Crystal record: Ca2ScAgO4 (P4/mmm)

Ca2ScAgO4 was built from Ba2ScAgO4 (P4/mmm; itself a constructed crystal) by replacing Ba by Ca.

We optimised the atoms and lattice with plane-wave HSE06 in VASP, keeping the symmetry. For comparison we relaxed it with r2SCAN (VASP) and the machine-learned potential MACE-MPA-0+D3(BJ).

Computing times, on virtual CPUs of a shared Intel Xeon server
Method | k-points | One run
HSE06 (VASP) | 4×4×2 | 6.2 min on 16 CPUs
r2SCAN (VASP) | 6×6×3 | 2.6 min on 1 CPU
TASK (VASP) | 6×6×3 | 3.6 min on 1 CPU
CAM-B3LYP (VASP) | 3×3×2 | 6.9 min on 2 CPUs
HSE06+BSE (VASP) | 6×6×3 | 13 min on 16 CPUs
MACE-MPA-0+D3(BJ) | n/a | under 1 s on 1 CPU
One run is the wall time to compute the 8-atom cell from scratch, at fixed geometry with those k-points, plus any analysis of its bands, orbitals and charges, which differs between methods. Semilocal runs correct the energies, forces and stresses of HSE06 (VASP) for a coarse k-mesh, and a single run's time leaves them out. The time of a method with +BSE in its name includes its semilocal bands and screening, but not the run whose gap it borrows.

A machine-learned potential finds that this structure, once disturbed, distorts and gains at least 83 meV per atom. The HSE06 k-mesh is coarse, which can put its gap about 0.05 eV off.

data_Ca2ScAgO4
_symmetry_space_group_name_H-M 'P4/mmm'
_symmetry_Int_Tables_number 123
_cell_length_a 3.948
_cell_length_b 3.948
_cell_length_c 8.309
_cell_angle_alpha 90
_cell_angle_beta 90
_cell_angle_gamma 90
loop_
_atom_site_label
_atom_site_fract_x
_atom_site_fract_y
_atom_site_fract_z
O1 0 0.5 0.5
O2 0 0 0.2419
Sc1 0 0 0.5
Ag1 0 0 0
Ca1 0.5 0.5 0.306

At 0 K, PBEsol in the program Quantum ESPRESSO finds it unstable, with imaginary vibration at the zone centre (down to 125i cm⁻¹).

Method | Band gap (eV) | Formation energy (eV/atom) | Volume per atom (Å³) | Harmonic-mean electron mass (m_e)
HSE06 | 3.31 | −2.478 | 16.19 | n/a
r2SCAN | 2.45 | −2.621 | 16.16 | 1.050
MACE-MPA-0+D3(BJ) | n/a | −2.553 | 16.10 | n/a

In HSE06 the conduction edge is mainly O p, Ag p and Ca d. CAM-B3LYP typically makes a semiconductor's gap 2.5 eV too wide. The hybrid CAM-B3LYP in the program VASP disagrees on the band gap, giving 6.50 eV. TASK in the program GPAW has no result, as it didn't converge within the allowed steps. Excitons were added by the Bethe-Salpeter equation (HSE06+BSE, in VASP), on r2SCAN bands moved rigidly to the gap of HSE06. In tests, such excitons' binding energies lay 10 to 90% above those of published calculations. The ions are held still. In a polar crystal their screening weakens the real binding, at times severalfold if it is well under 1 eV. In HSE06+BSE, the lowest direct exciton's binding energy is 0.76 eV. The binding energy counts from the smallest direct gap, and that exciton is dark or weak.